Relaxed surfaces of Ge2Ta2O7 (Cmc21)

Miller indices refer to the conventional cell with roughly a = 3.9 Å, b = 26.6 Å, c = 5.8 Å. A slab's termination, or an adsorbate's site, needn't be the most stable one. Unless it was free, the lattice is the bulk crystal's, which may come from another functional.

A (130) slab (12 Ge, 42 O and 12 Ta atoms), relaxed in r2SCAN with the first 28 atoms held:
66
Lattice="5.6906 0 0 0 14.313 0 0 0 25.4636" pbc="T T F"
Ge 3.704 9.271 9.222
O 3.232 5.161 9.518
O 1.906 0.656 9.638
O 4.752 0.944 9.767
O 0.386 10.752 9.886
Ge 0.859 6.642 10.183
Ta 0.383 2.112 10.291
O 2.274 3.042 10.709
Ge 0.015 12.711 10.765
O 5.012 3.51 10.919
O 1.608 8.195 10.88
O 3.709 12.938 10.867
O 4.653 8.702 11.108
Ta 3.399 4.673 11.44
Ta 0.554 9.64 11.528
O 1.808 5.611 11.861
O 0.864 1.375 12.101
O 4.453 6.118 12.089
O 2.166 10.803 12.05
Ge 2.86 1.602 12.203
O 5.119 11.271 12.26
Ta 3.228 12.201 12.678
Ge 3.704 7.671 12.786
O 3.232 3.561 13.082
O 1.906 13.369 13.202
O 4.752 13.657 13.331
O 0.386 9.152 13.451
Ge 0.859 5.042 13.747
O 0.441 3.045 5.546
O 0.061 12.371 6.41
O 2.319 5.032 6.702
Ta 0.719 4.031 6.931
Ge 0.662 8.021 6.898
Ge 5.525 14.119 7.006
O 4.974 5.24 7.152
O 1.345 9.67 7.252
O 3.641 14.299 7.322
Ta 0.378 11.197 7.839
Ta 3.417 6.083 7.943
O 4.461 10.257 7.853
O 1.81 7.184 8.201
O 4.49 7.664 8.289
O 0.848 2.903 8.506
O 2.064 12.238 8.497
O 5.103 12.859 8.83
Ge 2.982 2.275 8.985
Ta 3.202 13.563 8.985
Ta 0.357 0.752 13.983
Ge 0.142 12.041 13.982
O 2.255 1.455 14.139
O 4.908 2.076 14.47
O 3.688 11.409 14.461
O 1.64 6.647 14.68
O 4.651 7.132 14.77
Ta 0.57 8.229 15.025
Ta 3.223 3.118 15.13
O 1.615 4.055 15.116
O 0.793 0.014 15.647
O 4.19 4.645 15.717
O 2.13 9.068 15.815
Ge 2.678 0.194 15.964
Ta 3.564 10.279 16.034
Ge 3.506 6.292 16.077
O 5.168 9.283 16.268
O 2.908 1.941 16.558
O 3.282 11.265 17.418
